Relaxed structures from a DFT study of Cl at the coincidence interface of Cu(111) with two sheets of graphene

They can include metastable forms and reference structures, such as a clean host or a free molecule. Learned potentials proposed many of the starting structures, and made any amorphous part.

A periodic cell (ClCu107), relaxed in r2SCAN+rVV10:
108
Lattice="10.6787 0 0 0 10.6787 0 0 0 10.6787" pbc="T T T"
Cu 3.543 0.003 0
Cl 7.12 -0.001 0.001
Cu 1.776 1.785 0
Cu 5.285 1.837 0.004
Cu 8.956 1.835 0.001
Cu 0.016 3.578 0.001
Cu 3.541 3.576 0
Cu 7.121 3.574 0.002
Cu 1.779 5.339 0
Cu 5.334 5.337 0
Cu 8.903 5.341 0
Cu 0.017 7.102 0
Cu 3.543 7.1 -0.001
Cu 5.281 8.844 -0.001
Cu 1.783 8.894 0
Cu 0.016 10.675 0
Cu 1.778 -0.001 1.785
Cu 5.283 0.001 1.839
Cu 0.006 1.784 1.786
Cu 3.548 1.788 1.786
Cu 7.121 1.834 1.84
Cu 1.776 3.563 1.785
Cu 5.335 3.568 1.788
Cu 8.904 3.57 1.787
Cu 0.003 5.341 1.785
Cu 3.557 5.337 1.785
Cu 7.118 5.342 1.784
Cu 1.781 7.114 1.786
Cu 5.332 7.111 1.786
Cu 8.903 7.111 1.786
Cu 7.117 8.844 1.838
Cu 0.01 8.891 1.784
Cu 3.55 8.894 1.787
Cu 8.955 10.675 1.838
Cu 0.016 0 3.578
Cu 3.542 0 3.578
Cu 1.778 1.786 3.564
Cu 5.333 1.786 3.57
Cu 8.904 1.785 3.57
Cu 0.002 3.565 3.563
Cu 3.554 3.564 3.564
Cu 7.12 3.578 3.578
Cu 1.779 5.34 3.563
Cu 5.333 5.341 3.564
Cu 8.904 5.34 3.564
Cu 0.003 7.116 3.564
Cu 3.555 7.114 3.565
Cu 7.12 7.103 3.578
Cu 1.779 8.893 3.563
Cu 5.333 8.891 3.571
Cu 8.904 8.892 3.571
Cu 7.119 10.676 3.578
Cu 1.779 0 5.339
Cu 5.336 -0.001 5.34
Cu 8.901 0 5.339
Cu 0.003 1.786 5.339
Cu 3.556 1.786 5.339
Cu 7.119 1.785 5.338
Cu 1.779 3.563 5.339
Cu 5.333 3.564 5.339
Cu 8.904 3.563 5.338
Cu 0.003 5.34 5.34
Cu 3.556 5.339 5.339
Cu 7.118 5.339 5.339
Cu 1.78 7.115 5.34
Cu 5.333 7.115 5.341
Cu 8.904 7.114 5.34
Cu 0.002 8.892 5.34
Cu 3.555 8.893 5.34
Cu 7.118 8.894 5.341
Cu 0.016 -0.001 7.101
Cu 3.542 0 7.101
Cu 7.118 0.003 7.101
Cu 1.78 1.786 7.116
Cu 5.333 1.786 7.107
Cu 8.904 1.788 7.107
Cu 0.004 3.564 7.114
Cu 3.555 3.562 7.115
Cu 7.117 3.576 7.101
Cu 1.78 5.338 7.116
Cu 5.333 5.338 7.115
Cu 8.904 5.337 7.115
Cu 0.005 7.114 7.115
Cu 3.557 7.114 7.116
Cu 7.117 7.101 7.101
Cu 1.781 8.893 7.115
Cu 5.333 8.894 7.109
Cu 8.904 8.893 7.108
Cu 5.283 0.003 8.841
Cu 7.12 1.834 8.841
Cu 7.116 8.845 8.839
Cu 8.954 10.677 8.84
Cu 1.781 0 8.894
Cu 0.008 1.785 8.892
Cu 3.548 1.787 8.895
Cu 1.778 3.564 8.893
Cu 5.334 3.567 8.893
Cu 8.905 3.568 8.893
Cu 0.002 5.341 8.893
Cu 3.556 5.338 8.894
Cu 7.118 5.337 8.895
Cu 1.782 7.115 8.893
Cu 5.333 7.108 8.892
Cu 8.902 7.11 8.89
Cu 0.01 8.891 8.893
Cu 3.553 8.894 8.893
Cu 7.116 7.104 10.677
Cu 8.953 8.842 10.675

A periodic cell (ClCu108), relaxed in r2SCAN+rVV10:
109
Lattice="10.6787 0 0 0 10.6787 0 0 0 10.6787" pbc="T T T"
Cu 3.521 0.02 0.029
Cu 7.147 0.028 0.037
Cu 10.658 0.02 0.027
Cu 1.756 1.797 0.026
Cu 8.909 1.796 0.026
Cu 3.536 3.555 0.02
Cu 7.134 3.558 0.029
Cu 10.674 3.556 0.022
Cu 1.759 5.315 0.025
Cu 8.91 5.319 0.025
Cu 3.523 7.092 0.03
Cu 7.147 7.084 0.036
Cu 10.662 7.092 0.025
Cu 8.938 8.893 0.044
Cu 5.335 1.839 0.075
Cu 5.332 5.273 0.075
Cu 1.678 8.896 0.124
Cu 5.395 8.896 0.352
Cu 1.757 0.018 1.806
Cu 8.908 0.019 1.801
Cu 5.335 0.056 1.841
Cu 3.535 1.791 1.798
Cu 7.133 1.795 1.802
Cu 10.673 1.79 1.797
Cu 1.766 3.556 1.795
Cu 5.333 3.556 1.816
Cu 8.905 3.558 1.797
Cu 3.536 5.321 1.801
Cu 7.131 5.318 1.802
Cu 10.675 5.322 1.797
Cu 1.759 7.093 1.806
Cu 5.333 7.056 1.842
Cu 8.911 7.092 1.801
Cu 3.511 8.895 1.834
Cu 10.649 8.895 1.823
Cu 7.191 8.895 1.854
Cu 3.538 0.013 3.561
Cu 7.134 0.023 3.559
Cu 10.674 0.016 3.564
Cu 1.766 1.789 3.563
Cu 5.332 1.807 3.558
Cu 8.905 1.791 3.562
Cu 3.54 3.556 3.564
Cu 7.128 3.556 3.563
Cu 10.675 3.556 3.564
Cu 1.766 5.322 3.565
Cu 5.333 5.305 3.56
Cu 8.906 5.322 3.564
Cu 3.537 7.099 3.562
Cu 7.133 7.089 3.56
Cu 10.675 7.096 3.565
Cu 1.746 8.895 3.561
Cu 5.34 8.895 3.567
Cu 8.925 8.895 3.559
Cu 1.758 0.019 5.322
Cu 8.909 0.019 5.324
Cu 5.335 0.068 5.275
Cu 3.538 1.791 5.327
Cu 7.133 1.794 5.323
Cu 10.675 1.789 5.33
Cu 1.767 3.554 5.332
Cu 5.333 3.554 5.311
Cu 8.905 3.556 5.33
Cu 3.537 5.319 5.327
Cu 7.133 5.318 5.325
Cu 10.676 5.322 5.331
Cu 5.332 7.045 5.275
Cu 1.761 7.094 5.323
Cu 8.911 7.093 5.324
Cu 3.501 8.896 5.287
Cu 7.203 8.896 5.26
Cu 10.652 8.895 5.304
Cu 5.402 8.895 6.727
Cu 1.687 8.898 7.01
Cu 3.526 0.021 7.098
Cu 7.144 0.026 7.09
Cu 10.66 0.018 7.1
Cu 1.759 1.796 7.102
Cu 5.335 1.833 7.059
Cu 8.909 1.793 7.1
Cu 3.538 3.554 7.107
Cu 7.133 3.556 7.096
Cu 10.675 3.555 7.104
Cu 1.76 5.313 7.101
Cu 5.333 5.277 7.056
Cu 8.911 5.319 7.1
Cu 3.525 7.091 7.096
Cu 7.145 7.085 7.091
Cu 10.664 7.094 7.1
Cu 8.935 8.894 7.085
Cu 8.936 0.034 8.903
Cu 1.681 0.112 8.903
Cu 5.399 0.368 8.915
Cu 3.506 1.827 8.905
Cu 10.649 1.815 8.902
Cu 7.198 1.852 8.903
Cu 1.745 3.554 8.902
Cu 5.34 3.556 8.903
Cu 8.925 3.556 8.902
Cu 3.503 5.284 8.902
Cu 7.198 5.26 8.9
Cu 10.651 5.296 8.902
Cu 5.398 6.741 8.913
Cu 1.683 7 8.901
Cu 8.938 7.077 8.902
Cu 0.03 8.895 8.902
Cu 3.007 8.895 8.917
Cl 5.128 8.893 8.869
Cu 7.367 8.896 8.91

A periodic cell (C52ClCu83), relaxed in r2SCAN+rVV10 with the first 38 atoms held:
136
Lattice="7.5521 4.3602 0 -7.5521 4.3602 0 0 0 22.0995" pbc="T T T"
C -0.976 0.972 15.995
C 1.734 1.643 15.992
C 3.09 1.979 15.993
C -0.589 2.314 15.988
C 0.766 2.649 15.987
C -2.912 2.985 15.992
C -1.557 3.321 15.987
C 3.477 3.32 15.992
C -5.236 3.655 15.992
C 4.833 3.656 15.995
C -3.881 3.991 15.993
C 1.154 3.991 15.98
C 2.509 4.326 15.987
C -6.204 4.662 15.993
C -1.17 4.662 15.98
C 0.186 4.997 15.978
C 5.22 4.997 15.995
C -3.493 5.333 15.992
C -2.138 5.668 15.987
C 2.897 5.668 15.988
C 4.252 6.003 15.995
C 0.573 6.339 15.98
C 1.929 6.674 15.987
C -1.75 7.01 15.988
C -0.395 7.345 15.987
C -0.008 8.686 15.992
Cu -1.072 1.363 19.25
Cu 5.219 3.543 19.25
Cu 3.962 5.725 19.25
Cu 1.446 1.365 19.251
Cu -4.851 3.544 19.251
Cu -2.331 3.541 19.253
Cu 0.188 3.544 19.256
Cu 2.705 3.545 19.253
Cu -3.59 5.722 19.251
Cu -1.074 5.722 19.256
Cu 1.443 5.726 19.256
Cu 0.183 7.905 19.253
Cu -2.325 2.096 1.213
Cu 0.192 2.095 1.213
Cu 2.71 2.096 1.212
Cu -6.101 4.276 1.215
Cu -3.586 4.273 1.215
Cu -1.068 4.274 1.213
Cu 1.453 4.277 1.216
Cu 3.967 4.274 1.214
Cu 6.484 4.275 1.21
Cu -2.326 6.455 1.214
Cu 0.191 6.455 1.216
Cu 2.707 6.456 1.217
Cu -1.065 1.37 3.254
Cu 1.453 1.372 3.256
Cu -2.325 3.549 3.261
Cu 2.71 3.549 3.263
Cu 5.228 3.547 3.256
Cu -4.845 3.552 3.265
Cu 0.195 3.551 3.255
Cu -3.584 5.726 3.254
Cu -1.066 5.726 3.257
Cu 1.449 5.729 3.265
Cu 3.968 5.729 3.254
Cu 0.189 7.912 3.252
Cu 0.2 0.643 5.3
Cu -3.587 2.824 5.297
Cu -1.057 2.825 5.292
Cu 1.449 2.825 5.312
Cu 3.973 2.816 5.292
Cu -4.841 5.011 5.311
Cu -2.325 5.006 5.31
Cu 0.187 5 5.313
Cu 2.708 5.006 5.3
Cu 5.232 5.001 5.29
Cu -1.062 7.18 5.301
Cu 1.445 7.188 5.298
Cu -2.326 2.099 7.305
Cu 0.193 2.098 7.348
Cu 2.724 2.111 7.348
Cu -6.098 4.28 7.342
Cu -3.585 4.263 7.344
Cu -1.067 4.266 7.347
Cu 1.466 4.291 7.348
Cu 3.97 4.283 7.309
Cu 6.484 4.282 7.331
Cu 0.196 6.459 7.344
Cu 2.715 6.458 7.343
Cu -2.32 6.464 7.35
Cu -1 1.39 9.364
Cu 1.457 1.386 9.396
Cu 2.698 3.531 9.364
Cu 5.248 3.494 9.368
Cu -4.872 3.588 9.353
Cu -2.31 3.578 9.358
Cu 0.207 3.567 9.38
Cu -3.585 5.716 9.379
Cu -1.068 5.726 9.397
Cu 1.412 5.742 9.358
Cu 0.204 7.91 9.368
Cl 4.313 5.548 10.095
C 0.368 1.351 12.735
C 1.724 1.687 12.71
C 2.111 3.029 12.741
C -5.247 3.698 12.732
C -0.213 3.699 12.722
C 1.142 4.034 12.735
C -2.537 4.369 12.731
C 7.532 4.37 12.743
C -1.181 4.705 12.714
C -4.86 5.04 12.712
C -3.505 5.376 12.717
C -0.794 6.047 12.709
C 0.562 6.382 12.723
C -3.118 6.718 12.748
C -1.762 7.054 12.749
C 0.948 7.724 12.724
C -1.955 2.022 12.838
C -0.602 2.357 12.761
C -4.28 2.692 12.802
C -2.924 3.028 12.8
C 3.466 3.365 12.796
C 6.176 4.036 12.797
C 1.531 5.376 12.758
C 2.884 5.711 12.841
C 3.853 4.704 12.883
C 5.21 5.04 12.882
Cu 0.187 0.638 21.274
Cu -3.592 2.817 21.274
Cu -1.072 2.816 21.274
Cu 1.446 2.819 21.276
Cu 3.964 2.818 21.273
Cu -4.849 4.999 21.275
Cu -2.333 4.997 21.276
Cu 0.186 4.997 21.278
Cu 2.704 4.999 21.275
Cu 5.22 4.998 21.273
Cu -1.073 7.177 21.275
Cu 1.444 7.179 21.276

A periodic cell (C52ClCu83), relaxed in r2SCAN+rVV10 with the first 38 atoms held:
136
Lattice="7.5521 4.3602 0 -7.5521 4.3602 0 0 0 22.0995" pbc="T T T"
C -0.976 0.972 15.995
C 1.734 1.643 15.992
C 3.09 1.979 15.993
C -0.589 2.314 15.988
C 0.766 2.649 15.987
C -2.912 2.985 15.992
C -1.557 3.321 15.987
C 3.477 3.32 15.992
C -5.236 3.655 15.992
C 4.833 3.656 15.995
C -3.881 3.991 15.993
C 1.154 3.991 15.98
C 2.509 4.326 15.987
C -6.204 4.662 15.993
C -1.17 4.662 15.98
C 0.186 4.997 15.978
C 5.22 4.997 15.995
C -3.493 5.333 15.992
C -2.138 5.668 15.987
C 2.897 5.668 15.988
C 4.252 6.003 15.995
C 0.573 6.339 15.98
C 1.929 6.674 15.987
C -1.75 7.01 15.988
C -0.395 7.345 15.987
C -0.008 8.686 15.992
Cu -1.072 1.363 19.25
Cu 5.219 3.543 19.25
Cu 3.962 5.725 19.25
Cu 1.446 1.365 19.251
Cu -4.851 3.544 19.251
Cu -2.331 3.541 19.253
Cu 0.188 3.544 19.256
Cu 2.705 3.545 19.253
Cu -3.59 5.722 19.251
Cu -1.074 5.722 19.256
Cu 1.443 5.726 19.256
Cu 0.183 7.905 19.253
Cu -2.329 2.084 1.211
Cu 0.188 2.084 1.214
Cu 2.705 2.087 1.214
Cu -6.103 4.267 1.215
Cu -3.588 4.264 1.214
Cu -1.07 4.265 1.213
Cu 1.447 4.267 1.213
Cu 3.964 4.266 1.212
Cu 6.48 4.267 1.212
Cu -2.328 6.446 1.21
Cu 0.188 6.445 1.214
Cu 2.703 6.446 1.214
Cu -1.073 1.356 3.261
Cu 1.448 1.356 3.262
Cu -4.846 3.536 3.262
Cu -2.329 3.534 3.255
Cu 0.19 3.531 3.254
Cu 2.705 3.537 3.255
Cu 5.22 3.534 3.255
Cu -3.586 5.716 3.252
Cu -1.074 5.714 3.255
Cu 1.445 5.714 3.262
Cu 3.961 5.719 3.253
Cu 0.187 7.896 3.253
Cu 0.19 0.626 5.297
Cu -3.583 2.801 5.31
Cu -1.069 2.806 5.31
Cu 1.447 2.812 5.31
Cu 3.956 2.803 5.3
Cu -4.841 4.989 5.297
Cu -2.336 4.979 5.301
Cu 0.182 4.977 5.291
Cu 2.706 4.987 5.308
Cu 5.213 4.986 5.29
Cu -1.076 7.162 5.291
Cu 1.447 7.168 5.296
Cu -2.325 2.062 7.346
Cu 0.192 2.06 7.346
Cu 2.705 2.074 7.343
Cu -6.107 4.255 7.337
Cu -3.59 4.255 7.342
Cu -1.073 4.26 7.349
Cu 1.435 4.265 7.343
Cu 3.964 4.252 7.345
Cu 6.485 4.254 7.304
Cu -2.327 6.436 7.331
Cu 0.19 6.441 7.31
Cu 2.692 6.448 7.342
Cu -1.083 1.369 9.36
Cu 1.477 1.374 9.357
Cu -4.809 3.535 9.354
Cu -2.327 3.52 9.394
Cu 0.191 3.511 9.379
Cu 2.701 3.528 9.393
Cu 5.154 3.539 9.362
Cu -1.085 5.648 9.366
Cu -3.594 5.699 9.371
Cu 1.465 5.678 9.354
Cu 3.95 5.719 9.373
Cl -0.168 7.718 10.093
C 1.762 1.691 12.74
C -1.916 2.026 12.745
C -0.561 2.361 12.745
C -4.24 2.697 12.736
C -2.885 3.033 12.715
C 2.15 3.033 12.71
C 3.505 3.368 12.727
C -0.174 3.703 12.722
C 1.181 4.039 12.721
C -2.497 4.374 12.717
C -1.141 4.711 12.738
C 3.893 4.709 12.738
C -4.821 5.045 12.738
C -3.466 5.381 12.72
C 2.925 5.716 12.736
C -3.077 6.723 12.748
C 0.407 1.354 12.789
C -5.21 3.703 12.775
C 5.249 5.044 12.78
C 1.568 5.382 12.752
C -0.755 6.051 12.809
C 0.602 6.387 12.829
C -1.723 7.058 12.823
C 0.02 0.015 12.876
C 6.216 4.04 12.857
C 0.99 7.728 12.861
Cu 0.185 0.633 21.274
Cu -3.592 2.812 21.275
Cu -1.074 2.812 21.274
Cu 1.444 2.814 21.276
Cu 3.96 2.812 21.274
Cu -4.85 4.994 21.274
Cu -2.334 4.992 21.276
Cu 0.184 4.993 21.276
Cu 2.702 4.994 21.274
Cu 5.219 4.993 21.271
Cu -1.075 7.174 21.274
Cu 1.442 7.176 21.276

A periodic cell (C52ClCu83), relaxed in r2SCAN+rVV10 with the first 38 atoms held:
136
Lattice="7.5521 4.3602 0 -7.5521 4.3602 0 0 0 22.0995" pbc="T T T"
C -0.976 0.972 15.995
C 1.734 1.643 15.992
C 3.09 1.979 15.993
C -0.589 2.314 15.988
C 0.766 2.649 15.987
C -2.912 2.985 15.992
C -1.557 3.321 15.987
C 3.477 3.32 15.992
C -5.236 3.655 15.992
C 4.833 3.656 15.995
C -3.881 3.991 15.993
C 1.154 3.991 15.98
C 2.509 4.326 15.987
C -6.204 4.662 15.993
C -1.17 4.662 15.98
C 0.186 4.997 15.978
C 5.22 4.997 15.995
C -3.493 5.333 15.992
C -2.138 5.668 15.987
C 2.897 5.668 15.988
C 4.252 6.003 15.995
C 0.573 6.339 15.98
C 1.929 6.674 15.987
C -1.75 7.01 15.988
C -0.395 7.345 15.987
C -0.008 8.686 15.992
Cu -1.072 1.363 19.25
Cu 5.219 3.543 19.25
Cu 3.962 5.725 19.25
Cu 1.446 1.365 19.251
Cu -4.851 3.544 19.251
Cu -2.331 3.541 19.253
Cu 0.188 3.544 19.256
Cu 2.705 3.545 19.253
Cu -3.59 5.722 19.251
Cu -1.074 5.722 19.256
Cu 1.443 5.726 19.256
Cu 0.183 7.905 19.253
Cu -2.328 2.094 1.213
Cu 0.192 2.094 1.214
Cu 2.709 2.093 1.21
Cu -6.103 4.275 1.214
Cu -3.582 4.274 1.213
Cu -1.067 4.274 1.213
Cu 1.451 4.274 1.215
Cu 3.969 4.275 1.214
Cu 6.487 4.275 1.212
Cu -2.324 6.455 1.212
Cu 0.194 6.456 1.216
Cu 2.709 6.453 1.216
Cu -1.069 1.37 3.253
Cu 1.452 1.371 3.256
Cu -4.842 3.548 3.253
Cu -2.323 3.548 3.261
Cu 0.191 3.55 3.257
Cu 2.711 3.545 3.252
Cu 5.231 3.548 3.254
Cu -3.581 5.729 3.255
Cu -1.063 5.729 3.255
Cu 1.45 5.727 3.264
Cu 3.97 5.726 3.263
Cu 0.193 7.909 3.262
Cu 0.19 0.65 5.29
Cu -3.582 2.818 5.296
Cu -1.061 2.819 5.311
Cu 1.452 2.827 5.302
Cu 3.973 2.828 5.3
Cu -4.841 5.007 5.29
Cu -2.317 5.008 5.293
Cu 0.188 4.999 5.314
Cu 2.712 4.994 5.296
Cu 5.235 5 5.308
Cu -1.064 7.179 5.309
Cu 1.454 7.18 5.298
Cu -2.335 2.102 7.343
Cu 2.714 2.091 7.332
Cu -6.095 4.272 7.311
Cu -3.584 4.275 7.302
Cu 1.457 4.278 7.344
Cu 3.973 4.277 7.341
Cu 6.504 4.283 7.34
Cu -2.319 6.456 7.345
Cu 0.213 6.462 7.346
Cu 2.712 6.459 7.338
Cu 0.206 2.095 7.351
Cu -1.074 4.278 7.353
Cu -1.073 1.375 9.374
Cu 1.425 1.395 9.369
Cu 0.189 3.544 9.4
Cu -2.295 3.552 9.367
Cu 2.711 3.556 9.37
Cu 5.243 3.553 9.39
Cu -1.039 5.736 9.38
Cu 1.441 5.691 9.357
Cu 3.983 5.685 9.351
Cu -3.526 5.794 9.365
Cu 0.164 7.91 9.353
Cl -4.702 3.904 10.086
C -1.94 2.002 12.739
C -0.584 2.337 12.717
C 2.127 3.007 12.735
C 3.482 3.344 12.735
C -0.197 3.679 12.703
C 1.159 4.014 12.707
C 6.193 4.013 12.723
C -1.167 4.685 12.716
C 3.87 4.686 12.735
C 5.225 5.02 12.731
C 1.546 5.356 12.739
C -0.778 6.027 12.716
C 0.578 6.362 12.75
C -3.103 6.697 12.746
C -1.747 7.032 12.723
C 0.384 1.33 12.752
C 1.74 1.665 12.788
C -2.909 3.008 12.799
C -2.522 4.35 12.778
C -3.491 5.356 12.812
C 2.902 5.693 12.777
C 0.966 7.703 12.816
C -0.003 8.709 12.762
C -4.264 2.672 12.857
C -5.233 3.678 12.899
C -4.846 5.021 12.873
Cu 0.187 0.639 21.273
Cu -3.592 2.817 21.274
Cu -1.073 2.816 21.276
Cu 1.445 2.818 21.276
Cu 3.963 2.818 21.274
Cu -4.848 4.997 21.274
Cu -2.332 4.997 21.274
Cu 0.186 4.998 21.278
Cu 2.704 4.997 21.275
Cu 5.222 4.997 21.273
Cu -1.072 7.178 21.275
Cu 1.445 7.179 21.276

A periodic cell (C52ClCu83), relaxed in r2SCAN+rVV10 with the first 38 atoms held:
136
Lattice="7.5521 4.3602 0 -7.5521 4.3602 0 0 0 22.0995" pbc="T T T"
C -0.976 0.972 15.995
C 1.734 1.643 15.992
C 3.09 1.979 15.993
C -0.589 2.314 15.988
C 0.766 2.649 15.987
C -2.912 2.985 15.992
C -1.557 3.321 15.987
C 3.477 3.32 15.992
C -5.236 3.655 15.992
C 4.833 3.656 15.995
C -3.881 3.991 15.993
C 1.154 3.991 15.98
C 2.509 4.326 15.987
C -6.204 4.662 15.993
C -1.17 4.662 15.98
C 0.186 4.997 15.978
C 5.22 4.997 15.995
C -3.493 5.333 15.992
C -2.138 5.668 15.987
C 2.897 5.668 15.988
C 4.252 6.003 15.995
C 0.573 6.339 15.98
C 1.929 6.674 15.987
C -1.75 7.01 15.988
C -0.395 7.345 15.987
C -0.008 8.686 15.992
Cu -1.072 1.363 19.25
Cu 5.219 3.543 19.25
Cu 3.962 5.725 19.25
Cu 1.446 1.365 19.251
Cu -4.851 3.544 19.251
Cu -2.331 3.541 19.253
Cu 0.188 3.544 19.256
Cu 2.705 3.545 19.253
Cu -3.59 5.722 19.251
Cu -1.074 5.722 19.256
Cu 1.443 5.726 19.256
Cu 0.183 7.905 19.253
Cu -2.325 2.092 1.214
Cu 0.19 2.09 1.214
Cu 2.707 2.091 1.21
Cu -6.103 4.271 1.213
Cu -3.586 4.27 1.214
Cu -1.07 4.271 1.217
Cu 1.451 4.272 1.214
Cu 3.968 4.271 1.211
Cu 6.485 4.272 1.211
Cu 0.189 6.449 1.215
Cu -2.325 6.451 1.214
Cu 2.707 6.451 1.212
Cu -1.068 1.363 3.261
Cu 1.451 1.361 3.255
Cu -4.844 3.54 3.256
Cu -2.329 3.542 3.264
Cu 0.191 3.543 3.254
Cu 2.711 3.544 3.254
Cu 5.228 3.546 3.254
Cu -3.588 5.725 3.252
Cu -1.07 5.725 3.264
Cu 1.45 5.723 3.261
Cu 3.969 5.725 3.254
Cu 0.19 7.9 3.253
Cu 0.196 0.628 5.29
Cu -3.592 2.812 5.312
Cu -1.069 2.818 5.298
Cu 1.455 2.813 5.289
Cu 3.975 2.814 5.299
Cu -4.84 4.992 5.3
Cu -2.333 4.999 5.298
Cu 0.187 4.996 5.297
Cu 2.717 4.997 5.291
Cu 5.223 4.997 5.309
Cu -1.067 7.181 5.31
Cu 1.448 7.178 5.31
Cu -2.313 2.101 7.343
Cu 0.191 2.093 7.307
Cu 2.707 2.091 7.33
Cu -6.099 4.274 7.348
Cu -3.584 4.269 7.342
Cu -1.064 4.266 7.342
Cu 1.449 4.267 7.303
Cu 3.969 4.267 7.345
Cu 6.498 4.279 7.342
Cu -2.323 6.448 7.343
Cu 0.189 6.432 7.346
Cu 2.704 6.435 7.349
Cu -1.085 1.337 9.352
Cu 1.464 1.309 9.364
Cu -4.853 3.533 9.397
Cu -2.37 3.548 9.355
Cu 5.234 3.549 9.39
Cu 2.783 3.554 9.366
Cu -3.577 5.714 9.371
Cu 1.463 5.74 9.365
Cu 3.981 5.734 9.374
Cu -1.097 5.752 9.357
Cu 0.189 7.888 9.376
Cl 0.554 3.392 10.088
C -4.36 2.634 12.716
C -3.005 2.969 12.738
C -5.329 3.641 12.708
C 6.096 3.975 12.718
C -2.617 4.31 12.739
C 7.452 4.312 12.725
C 3.773 4.647 12.748
C -4.942 4.983 12.725
C 5.129 4.982 12.732
C -3.585 5.317 12.72
C -0.875 5.987 12.746
C 0.481 6.323 12.748
C -3.199 6.659 12.725
C -1.843 6.994 12.712
C 0.868 7.665 12.712
C 0.287 1.293 12.787
C 1.643 1.629 12.79
C -2.035 1.964 12.762
C -0.681 2.299 12.83
C 2.031 2.971 12.841
C 3.384 3.305 12.767
C -1.261 4.645 12.795
C 1.449 5.316 12.803
C 2.804 5.653 12.752
C -0.295 3.641 12.882
C 1.063 3.977 12.889
Cu 0.187 0.637 21.272
Cu -3.591 2.815 21.274
Cu -1.073 2.816 21.275
Cu 1.445 2.816 21.275
Cu 3.963 2.815 21.274
Cu -4.849 4.995 21.274
Cu -2.333 4.995 21.275
Cu 0.185 4.995 21.278
Cu 2.704 4.995 21.274
Cu 5.221 4.997 21.273
Cu -1.073 7.177 21.276
Cu 1.443 7.177 21.276

A periodic cell (C52ClCu84), relaxed in r2SCAN+rVV10 with the first 38 atoms held:
137
Lattice="7.5521 4.3602 0 -7.5521 4.3602 0 0 0 22.0995" pbc="T T T"
C -0.976 0.972 15.995
C 1.734 1.643 15.992
C 3.09 1.979 15.993
C -0.589 2.314 15.988
C 0.766 2.649 15.987
C -2.912 2.985 15.992
C -1.557 3.321 15.987
C 3.477 3.32 15.992
C -5.236 3.655 15.992
C 4.833 3.656 15.995
C -3.881 3.991 15.993
C 1.154 3.991 15.98
C 2.509 4.326 15.987
C -6.204 4.662 15.993
C -1.17 4.662 15.98
C 0.186 4.997 15.978
C 5.22 4.997 15.995
C -3.493 5.333 15.992
C -2.138 5.668 15.987
C 2.897 5.668 15.988
C 4.252 6.003 15.995
C 0.573 6.339 15.98
C 1.929 6.674 15.987
C -1.75 7.01 15.988
C -0.395 7.345 15.987
C -0.008 8.686 15.992
Cu -1.072 1.363 19.25
Cu 5.219 3.543 19.25
Cu 3.962 5.725 19.25
Cu 1.446 1.365 19.251
Cu -4.851 3.544 19.251
Cu -2.331 3.541 19.253
Cu 0.188 3.544 19.256
Cu 2.705 3.545 19.253
Cu -3.59 5.722 19.251
Cu -1.074 5.722 19.256
Cu 1.443 5.726 19.256
Cu 0.183 7.905 19.253
Cu -2.323 2.092 1.18
Cu 0.19 2.088 1.183
Cu 2.704 2.092 1.182
Cu -6.102 4.272 1.181
Cu -3.585 4.277 1.181
Cu -1.07 4.272 1.176
Cu 1.45 4.272 1.175
Cu 3.965 4.276 1.18
Cu 6.48 4.271 1.181
Cu -2.332 6.455 1.183
Cu 0.189 6.455 1.175
Cu 2.711 6.456 1.181
Cu -1.071 1.357 3.215
Cu 1.449 1.356 3.216
Cu -2.326 3.547 3.206
Cu 0.189 3.542 3.195
Cu 2.703 3.547 3.204
Cu -4.839 3.55 3.215
Cu 5.215 3.552 3.215
Cu -3.595 5.729 3.216
Cu -1.074 5.727 3.195
Cu 1.451 5.729 3.194
Cu 3.972 5.731 3.214
Cu 0.188 7.903 3.204
Cu 0.187 0.616 5.249
Cu -3.57 2.83 5.25
Cu -1.066 2.811 5.222
Cu 1.44 2.811 5.222
Cu 3.944 2.829 5.249
Cu -2.334 5.006 5.223
Cu 0.187 4.998 5.203
Cu 2.708 5.006 5.221
Cu -1.081 7.176 5.221
Cu 1.453 7.178 5.222
Cu -4.848 4.999 5.272
Cu 5.222 4.998 5.269
Cu 0.191 2.042 7.239
Cu -1.065 4.275 7.223
Cu 1.446 4.275 7.223
Cu -2.372 6.478 7.239
Cu 0.189 6.45 7.223
Cu 2.752 6.48 7.238
Cu -2.293 2.102 7.285
Cu 2.673 2.1 7.29
Cu -6.092 4.241 7.29
Cu 6.473 4.24 7.286
Cu -3.562 4.3 7.289
Cu 3.943 4.299 7.286
Cu 0.189 3.36 9.169
Cu -1.231 5.819 9.168
Cu 1.612 5.822 9.169
Cu -1.078 1.314 9.324
Cu 1.459 1.314 9.332
Cu -2.343 3.538 9.293
Cu 2.723 3.539 9.291
Cu -4.803 3.582 9.331
Cu 5.184 3.582 9.325
Cu -3.636 5.745 9.332
Cu 4.018 5.745 9.324
Cu 0.191 7.924 9.291
Cl 0.191 5.002 10.595
C 0.334 1.315 12.8
C 1.689 1.651 12.793
C -1.989 1.986 12.8
C -4.314 2.656 12.803
C -2.957 2.992 12.802
C 3.432 3.328 12.804
C -5.283 3.662 12.794
C 6.143 3.997 12.799
C 7.498 4.332 12.801
C 3.818 4.67 12.804
C -4.894 5.004 12.752
C 5.175 5.004 12.765
C -3.538 5.339 12.789
C -3.151 6.681 12.797
C -0.633 2.323 12.866
C 2.075 2.994 12.866
C -2.568 4.334 12.857
C 2.849 5.675 12.873
C -1.795 7.014 12.863
C 0.914 7.684 12.863
C -0.248 3.657 13.024
C 1.112 3.994 13.031
C -1.22 4.667 13.018
C 1.501 5.341 13.033
C -0.832 6.014 13.02
C 0.529 6.351 13.026
Cu 0.185 0.635 21.258
Cu -3.59 2.818 21.258
Cu -1.072 2.815 21.257
Cu 1.443 2.815 21.258
Cu 3.96 2.817 21.258
Cu -4.85 4.996 21.258
Cu -2.333 4.998 21.258
Cu 0.185 4.997 21.259
Cu 2.703 4.999 21.257
Cu 5.22 4.997 21.256
Cu -1.076 7.177 21.257
Cu 1.445 7.177 21.258
